Relaxed structures: C2/c Cu6Sn5(001) on P-4m2 HgCdTe2(100) [zincblende (110)]

3 cells of Cu6Sn5(001) on 4 of HgCdTe2(100), with [1-10] along [001]; the film is strained by +4.2% and −2.4% in the plane and −0.9% along its normal. The learned potential PET-MAD placed the film on the substrate, for up to three pairs of terminations. DFT then relaxed up to 6 Å on each side of the interface, with the rest of the substrate held and the rest of the film rigid, and the same atoms of each slab alone.

The strained slab of C2/c Cu6Sn5(001) alone (54 Cu and 45 Sn atoms), relaxed in r2SCAN+rVV10:
99
Lattice="0 6.5552 0 -18.4356 0 0 0 0 26.88" pbc="T T F"
Sn -3.335 1.075 6.826
Sn -15.624 3.259 6.826
Sn -9.479 5.444 6.826
Cu -5.904 1.528 6.923
Cu -18.193 3.712 6.923
Cu -12.049 5.898 6.923
Cu -10.627 1.218 7.599
Cu -4.483 3.403 7.599
Cu -16.772 5.588 7.599
Cu -8.102 0.848 7.906
Sn -18.185 1.342 7.863
Cu -1.957 3.033 7.906
Sn -12.04 3.527 7.863
Cu -14.247 5.218 7.906
Sn -5.896 5.713 7.864
Cu -15.512 0.995 8.328
Cu -9.367 3.18 8.328
Cu -3.223 5.365 8.328
Sn -12.918 0.728 8.908
Sn -6.773 2.912 8.909
Sn -0.628 5.098 8.908
Cu -2.049 0.821 9.277
Cu -14.339 3.006 9.277
Cu -8.195 5.191 9.277
Sn -9.604 0.931 10.039
Sn -3.459 3.117 10.039
Sn -15.75 5.302 10.039
Cu -6.894 0.471 10.309
Cu -0.749 2.657 10.309
Cu -13.04 4.842 10.309
Sn -16.517 2.183 10.525
Sn -10.371 4.368 10.525
Sn -4.226 6.554 10.525
Cu -11.79 0.179 11.316
Cu -5.645 2.364 11.316
Cu -17.936 4.549 11.316
Sn -0.974 0.271 11.653
Sn -13.265 2.455 11.653
Sn -7.119 4.64 11.653
Cu -10.588 2.184 12.236
Cu -4.443 4.369 12.236
Cu -16.733 6.554 12.236
Cu -5.716 0.127 12.685
Sn -7.925 1.699 12.685
Cu -18.006 2.312 12.685
Sn -1.779 3.885 12.685
Cu -11.861 4.497 12.685
Sn -14.07 6.069 12.685
Cu -15.415 1.872 13.137
Cu -9.27 4.057 13.137
Cu -3.124 6.242 13.137
Sn -4.296 2.131 13.721
Sn -16.587 4.316 13.721
Sn -10.441 6.501 13.721
Cu -1.662 1.502 14.04
Cu -13.952 3.687 14.04
Cu -7.807 5.872 14.04
Sn -17.435 0.881 14.814
Sn -11.29 3.066 14.814
Sn -5.145 5.251 14.814
Cu -6.497 1.126 15.087
Cu -0.352 3.311 15.087
Cu -12.642 5.497 15.087
Sn -13.953 1.387 15.331
Sn -7.807 3.572 15.331
Sn -1.662 5.757 15.331
Cu -11.338 0.775 16.134
Cu -5.193 2.961 16.134
Cu -17.484 5.146 16.134
Sn -8.723 0.143 16.453
Sn -2.577 2.328 16.453
Sn -14.868 4.513 16.453
Cu -15.969 0.361 17.015
Cu -9.824 2.546 17.015
Cu -3.679 4.732 17.015
Sn -5.04 0.505 17.422
Cu -7.245 2.15 17.412
Sn -17.33 2.69 17.422
Cu -1.1 4.335 17.412
Sn -11.185 4.875 17.422
Cu -13.39 6.52 17.412
Cu -2.349 0.046 17.863
Cu -14.639 2.231 17.863
Cu -8.494 4.417 17.863
Sn -11.943 2 18.647
Sn -5.798 4.184 18.647
Sn -18.088 6.37 18.647
Cu -1.203 2.059 18.755
Cu -13.493 4.244 18.755
Cu -7.348 6.429 18.755
Cu -5.963 1.763 19.554
Cu -18.254 3.948 19.554
Cu -12.108 6.133 19.554
Sn -14.872 0.069 19.663
Sn -8.726 2.254 19.663
Sn -2.581 4.439 19.663
Sn -3.418 1.303 20.016
Sn -15.709 3.488 20.016
Sn -9.564 5.673 20.016

The interface (20 Cd, 54 Cu, 20 Hg, 45 Sn and 40 Te atoms), relaxed in r2SCAN+rVV10:
179
Lattice="0 6.5552 0 -18.4356 0 0 0 0 50.4" pbc="T T F"
Te -18.432 1.51 7.093
Te -13.823 1.51 7.093
Te -9.214 1.51 7.093
Te -4.606 1.51 7.093
Cd -16.128 2.846 7.913
Cd -11.519 2.846 7.913
Cd -6.91 2.846 7.913
Cd -2.301 2.846 7.913
Hg -18.433 0.12 9.516
Hg -13.824 0.12 9.516
Hg -9.215 0.12 9.516
Hg -4.606 0.12 9.516
Te -16.13 4.975 9.684
Te -11.521 4.975 9.684
Te -6.912 4.975 9.684
Te -2.304 4.975 9.684
Te -13.827 1.646 11.938
Te -9.218 1.646 11.938
Te -4.609 1.646 11.938
Te 0 1.646 11.938
Cd -16.131 3.278 11.938
Cd -11.522 3.278 11.938
Cd -6.913 3.278 11.938
Cd -2.304 3.278 11.938
Hg -13.827 0 14.243
Hg -9.218 0 14.243
Hg -4.609 0 14.243
Hg 0 0 14.243
Te -16.131 4.909 14.243
Te -11.522 4.909 14.243
Te -6.913 4.909 14.243
Te -2.304 4.909 14.243
Te -13.827 1.646 16.547
Te -9.218 1.646 16.547
Te -4.609 1.646 16.547
Te 0 1.646 16.547
Cd -16.131 3.278 16.547
Cd -11.522 3.278 16.547
Cd -6.913 3.278 16.547
Cd -2.304 3.278 16.547
Hg -13.827 0 18.852
Hg -9.218 0 18.852
Hg -4.609 0 18.852
Hg 0 0 18.852
Te -16.131 4.909 18.852
Te -11.522 4.909 18.852
Te -6.913 4.909 18.852
Te -2.304 4.909 18.852
Te -13.827 1.646 21.156
Te -9.218 1.646 21.156
Te -4.609 1.646 21.156
Te 0 1.646 21.156
Cd -16.131 3.278 21.156
Cd -11.522 3.278 21.156
Cd -6.913 3.278 21.156
Cd -2.304 3.278 21.156
Hg -13.827 0 23.46
Hg -9.218 0 23.46
Hg -4.609 0 23.46
Hg 0 0 23.46
Te -16.131 4.909 23.46
Te -11.522 4.909 23.46
Te -6.913 4.909 23.46
Te -2.304 4.909 23.46
Cd -6.775 3.043 25.53
Te -13.899 1.83 25.643
Cd -11.422 3.194 25.734
Te -4.514 1.501 25.838
Te -9.166 1.552 25.767
Cd -2.256 3.26 25.801
Cd -16.27 3.369 25.776
Te -18.422 1.596 25.897
Te -11.807 5.326 27.54
Te -2.263 5.329 27.839
Te -7.253 4.144 28.131
Te -16.413 5.008 28.123
Hg -5.012 6.074 28.084
Hg -9.259 6.443 28.122
Hg -13.99 1.471 28.385
Hg -18.133 0.789 28.722
Cu -8.106 1.785 29.441
Cu -2.125 3.675 29.662
Cu -14.534 5.746 29.662
Sn -17.978 3.388 30.105
Sn -5.646 1.105 30.289
Sn -12.015 5.209 30.346
Cu -1.114 5.746 30.476
Cu -6.962 3.502 30.622
Sn -2.57 1.483 30.75
Sn -14.454 3.36 30.674
Cu -13.202 0.981 30.793
Sn -8.331 6.043 30.848
Cu -18.072 0.921 31.437
Sn -9.271 2.42 31.748
Cu -11.868 2.942 31.664
Cu -5.793 5.355 31.669
Sn -15.516 0.205 31.914
Sn -3.218 4.601 31.871
Cu -16.551 2.72 32.29
Cu -10.357 4.838 32.37
Cu -4.309 0.525 32.55
Cu -1.713 0.086 32.828
Sn -17.946 5.074 32.815
Sn -5.63 2.904 32.88
Cu -7.851 4.388 32.908
Sn -11.727 0.641 32.969
Cu -13.986 2.19 32.965
Cu -9.115 0.199 33.359
Cu -2.974 2.378 33.425
Cu -15.26 4.519 33.386
Sn -0.28 2.1 33.839
Sn -12.584 4.265 33.923
Sn -6.489 6.489 33.984
Cu -7.918 2.212 34.249
Cu -1.739 4.4 34.22
Cu -14.045 6.542 34.253
Sn -3.208 0.145 35.021
Sn -15.575 2.347 34.974
Sn -9.376 4.534 35.004
Cu -12.789 1.892 35.285
Cu -6.644 4.077 35.285
Cu -0.498 6.262 35.285
Sn -10.056 1.42 35.564
Sn -3.91 3.605 35.564
Sn -16.201 5.79 35.564
Cu -17.684 1.554 36.337
Cu -11.538 3.739 36.337
Cu -5.393 5.924 36.337
Sn -6.863 1.659 36.653
Sn -0.718 3.844 36.653
Sn -13.009 6.029 36.653
Cu -4.179 1.354 37.243
Cu -16.47 3.539 37.243
Cu -10.325 5.725 37.243
Sn -1.516 0.87 37.692
Cu -11.598 1.483 37.691
Sn -13.806 3.055 37.692
Cu -5.453 3.668 37.691
Sn -7.661 5.24 37.692
Cu -17.743 5.853 37.691
Cu -9.006 1.042 38.144
Cu -2.861 3.228 38.144
Cu -15.151 5.412 38.144
Sn -16.271 1.299 38.728
Sn -10.125 3.484 38.728
Sn -3.98 5.669 38.728
Cu -13.691 0.678 39.056
Cu -7.546 2.863 39.056
Cu -1.401 5.048 39.056
Sn -11.024 0.112 39.864
Sn -4.878 2.297 39.864
Sn -17.169 4.482 39.864
Cu -0.047 0.291 40.055
Cu -12.337 2.476 40.055
Cu -6.192 4.661 40.055
Sn -7.497 0.523 40.267
Sn -1.352 2.708 40.267
Sn -13.642 4.893 40.267
Cu -17.157 2.117 41.069
Cu -11.012 4.302 41.069
Cu -4.866 6.487 41.069
Sn -14.507 1.499 41.574
Sn -8.362 3.684 41.574
Sn -2.217 5.869 41.574
Cu -3.382 1.683 41.995
Cu -15.673 3.869 41.995
Cu -9.527 6.053 41.995
Cu -0.784 1.331 42.383
Cu -13.074 3.516 42.383
Cu -6.929 5.701 42.383
Sn -10.877 1.947 42.481
Sn -4.732 4.132 42.481
Sn -17.022 6.317 42.481
Cu -8.217 1.384 42.699
Cu -2.072 3.569 42.699
Cu -14.362 5.754 42.699
Sn -5.691 1.296 43.329
Sn -17.982 3.481 43.329
Sn -11.836 5.666 43.329

The strained slab of C2/c Cu6Sn5(001) alone (54 Cu and 45 Sn atoms), relaxed in r2SCAN+rVV10:
99
Lattice="0 6.5552 0 -18.4356 0 0 0 0 26.88" pbc="T T F"
Cu -8.067 1.347 6.725
Cu -1.92 3.533 6.724
Cu -14.212 5.718 6.724
Sn -5.532 1.077 7.006
Sn -17.821 3.264 7.005
Sn -11.677 5.448 7.005
Sn -2.326 1.135 7.349
Sn -14.616 3.319 7.348
Sn -8.471 5.503 7.348
Cu -13.176 1.143 7.537
Cu -7.031 3.328 7.538
Cu -0.886 5.514 7.538
Cu -18.116 0.941 8.39
Cu -11.97 3.125 8.39
Cu -5.825 5.31 8.39
Sn -15.525 0.255 8.612
Sn -9.38 2.439 8.613
Sn -3.235 4.624 8.612
Cu -4.28 0.491 9.291
Cu -16.571 2.677 9.291
Cu -10.426 4.862 9.291
Cu -1.724 0.078 9.736
Sn -11.762 0.664 9.681
Cu -14.015 2.264 9.735
Sn -5.617 2.849 9.682
Cu -7.87 4.448 9.735
Sn -17.907 5.034 9.681
Cu -9.093 0.18 10.122
Cu -2.947 2.365 10.122
Cu -15.238 4.55 10.122
Sn -0.325 2.119 10.718
Sn -12.616 4.304 10.718
Sn -6.471 6.489 10.718
Cu -14.069 0.031 11.021
Cu -7.924 2.216 11.021
Cu -1.779 4.401 11.021
Sn -3.254 0.165 11.821
Sn -15.544 2.35 11.82
Sn -9.399 4.535 11.821
Cu -12.796 1.883 12.079
Cu -6.651 4.068 12.079
Cu -0.505 6.253 12.079
Sn -10.062 1.411 12.358
Sn -3.917 3.596 12.358
Sn -16.208 5.781 12.358
Cu -17.691 1.545 13.131
Cu -11.545 3.73 13.131
Cu -5.4 5.915 13.131
Sn -6.87 1.65 13.447
Sn -0.725 3.835 13.447
Sn -13.016 6.02 13.447
Cu -4.186 1.345 14.037
Cu -16.477 3.53 14.037
Cu -10.332 5.715 14.037
Sn -1.523 0.861 14.486
Cu -11.605 1.474 14.485
Sn -13.813 3.046 14.486
Cu -5.46 3.659 14.485
Sn -7.668 5.231 14.486
Cu -17.75 5.844 14.485
Cu -9.013 1.033 14.938
Cu -2.868 3.218 14.938
Cu -15.158 5.403 14.938
Sn -16.278 1.29 15.523
Sn -10.132 3.475 15.523
Sn -3.987 5.66 15.523
Cu -13.698 0.669 15.85
Cu -7.553 2.854 15.85
Cu -1.407 5.039 15.85
Sn -11.031 0.103 16.658
Sn -4.886 2.288 16.658
Sn -17.176 4.473 16.658
Cu -0.054 0.282 16.849
Cu -12.344 2.467 16.849
Cu -6.199 4.652 16.849
Sn -7.504 0.514 17.062
Sn -1.359 2.699 17.062
Sn -13.649 4.884 17.062
Cu -17.164 2.108 17.863
Cu -11.019 4.293 17.863
Cu -4.873 6.478 17.863
Sn -14.514 1.49 18.368
Sn -8.369 3.675 18.368
Sn -2.224 5.86 18.368
Cu -3.389 1.674 18.789
Cu -15.68 3.859 18.789
Cu -9.534 6.044 18.789
Cu -0.791 1.322 19.177
Cu -13.081 3.507 19.177
Cu -6.936 5.692 19.177
Sn -10.884 1.937 19.275
Sn -4.739 4.122 19.275
Sn -17.029 6.308 19.275
Cu -8.224 1.375 19.493
Cu -2.079 3.56 19.493
Cu -14.369 5.745 19.493
Sn -5.698 1.287 20.123
Sn -17.988 3.472 20.123
Sn -11.843 5.657 20.123

The interface (20 Cd, 54 Cu, 20 Hg, 45 Sn and 40 Te atoms), relaxed in r2SCAN+rVV10:
179
Lattice="0 6.5552 0 -18.4356 0 0 0 0 50.4" pbc="T T F"
Te -16.134 4.779 7.169
Te -11.525 4.779 7.169
Te -6.916 4.779 7.169
Te -2.307 4.779 7.169
Hg -13.828 6.106 7.967
Hg -9.219 6.106 7.967
Hg -4.61 6.106 7.967
Hg -0.001 6.106 7.967
Cd -16.129 3.359 9.609
Cd -11.52 3.359 9.609
Cd -6.911 3.359 9.609
Cd -2.302 3.359 9.609
Te -13.825 1.704 9.711
Te -9.216 1.704 9.711
Te -4.607 1.704 9.711
Te 0.002 1.704 9.711
Hg -13.827 0 11.991
Hg -9.218 0 11.991
Hg -4.609 0 11.991
Hg 0 0 11.991
Te -16.131 4.909 11.991
Te -11.522 4.909 11.991
Te -6.913 4.909 11.991
Te -2.304 4.909 11.991
Te -13.827 1.646 14.296
Te -9.218 1.646 14.296
Te -4.609 1.646 14.296
Te 0 1.646 14.296
Cd -16.131 3.278 14.296
Cd -11.522 3.278 14.296
Cd -6.913 3.278 14.296
Cd -2.304 3.278 14.296
Hg -13.827 0 16.6
Hg -9.218 0 16.6
Hg -4.609 0 16.6
Hg 0 0 16.6
Te -16.131 4.909 16.6
Te -11.522 4.909 16.6
Te -6.913 4.909 16.6
Te -2.304 4.909 16.6
Te -13.827 1.646 18.905
Te -9.218 1.646 18.905
Te -4.609 1.646 18.905
Te 0 1.646 18.905
Cd -16.131 3.278 18.905
Cd -11.522 3.278 18.905
Cd -6.913 3.278 18.905
Cd -2.304 3.278 18.905
Hg -13.827 0 21.209
Hg -9.218 0 21.209
Hg -4.609 0 21.209
Hg 0 0 21.209
Te -16.131 4.909 21.209
Te -11.522 4.909 21.209
Te -6.913 4.909 21.209
Te -2.304 4.909 21.209
Te -13.827 1.646 23.513
Te -9.218 1.646 23.513
Te -4.609 1.646 23.513
Te 0 1.646 23.513
Cd -16.131 3.278 23.513
Cd -11.522 3.278 23.513
Cd -6.913 3.278 23.513
Cd -2.304 3.278 23.513
Hg -9.063 6.276 25.632
Hg -4.521 6.4 25.643
Te -11.617 5.069 25.697
Hg -14.011 0.055 25.81
Te -2.204 4.868 25.821
Hg -18.315 0.077 25.897
Te -6.805 4.741 25.889
Te -16.155 4.836 25.946
Te -9.381 1.85 27.521
Cd -2.67 3.007 27.932
Te -4.798 1.136 28.127
Te -0.041 1.97 28.051
Te -14.059 1.714 28.227
Cd -6.939 3.052 28.233
Cd -11.498 3.974 28.21
Cd -16.039 3.749 28.667
Cu -0.129 0.334 29.953
Sn -15.975 6.341 30.048
Cu -12.437 2.441 30.065
Cu -6.199 4.768 30.062
Sn -3.603 4.349 30.189
Sn -9.878 1.918 30.292
Cu -4.77 0.17 30.594
Cu -17.194 2.273 30.711
Cu -10.965 4.338 30.767
Cu -14.635 1.819 31.068
Cu -8.385 3.99 31.077
Sn -12.253 0.072 31.172
Sn -6.131 2.449 31.241
Sn -0.106 4.656 31.217
Cu -2.251 6.309 31.196
Cu -15.799 4.089 31.535
Cu -3.511 2.029 31.655
Cu -9.596 6.194 31.658
Sn -6.985 6.052 32.13
Sn -0.895 1.728 32.164
Sn -13.208 3.809 32.181
Cu -14.608 6.135 32.417
Cu -8.427 1.74 32.508
Cu -2.341 4.029 32.559
Sn -3.81 6.347 33.234
Sn -16.049 1.901 33.251
Sn -9.909 4.057 33.281
Cu -13.345 1.413 33.531
Cu -7.206 3.658 33.545
Cu -1.089 5.859 33.625
Sn -10.64 0.941 33.81
Sn -16.802 5.364 33.75
Sn -4.477 3.214 33.859
Cu -18.216 1.155 34.577
Cu -12.093 3.31 34.581
Cu -5.931 5.523 34.569
Sn -7.399 1.233 34.899
Sn -1.261 3.421 34.906
Sn -13.567 5.608 34.861
Cu -4.735 0.962 35.485
Cu -17.025 3.147 35.485
Cu -10.88 5.332 35.485
Sn -2.071 0.478 35.935
Cu -12.153 1.091 35.934
Sn -14.362 2.663 35.935
Cu -6.008 3.276 35.934
Sn -8.217 4.848 35.935
Cu -18.299 5.461 35.934
Cu -9.562 0.65 36.386
Cu -3.416 2.835 36.386
Cu -15.707 5.02 36.386
Sn -16.879 0.909 36.97
Sn -10.734 3.094 36.97
Sn -4.588 5.279 36.97
Cu -14.245 0.28 37.289
Cu -8.099 2.465 37.289
Cu -1.954 4.65 37.289
Sn -5.437 1.844 38.063
Sn -17.727 4.029 38.063
Sn -11.582 6.215 38.063
Cu -12.934 2.09 38.336
Cu -6.789 4.275 38.336
Cu -0.644 6.46 38.336
Sn -8.099 0.165 38.58
Sn -1.954 2.35 38.58
Sn -14.245 4.535 38.58
Cu -17.776 1.739 39.383
Cu -11.631 3.924 39.383
Cu -5.485 6.109 39.383
Sn -15.16 1.106 39.702
Sn -9.014 3.291 39.702
Sn -2.869 5.476 39.702
Cu -3.971 1.325 40.264
Cu -16.261 3.51 40.264
Cu -10.116 5.695 40.264
Cu -1.392 0.928 40.661
Sn -11.477 1.468 40.671
Cu -13.682 3.113 40.661
Sn -5.332 3.653 40.671
Cu -7.537 5.298 40.661
Sn -17.622 5.838 40.671
Cu -8.786 1.01 41.112
Cu -2.641 3.195 41.112
Cu -14.931 5.38 41.112
Sn -6.09 0.778 41.896
Sn -18.38 2.963 41.896
Sn -12.235 5.148 41.896
Cu -13.785 0.837 42.004
Cu -7.64 3.022 42.004
Cu -1.495 5.207 42.004
Cu -0.11 0.541 42.803
Cu -12.4 2.726 42.803
Cu -6.255 4.912 42.803
Sn -2.873 1.033 42.912
Sn -15.164 3.218 42.912
Sn -9.018 5.403 42.912
Sn -16.001 0.082 43.265
Sn -9.856 2.267 43.265
Sn -3.711 4.452 43.265
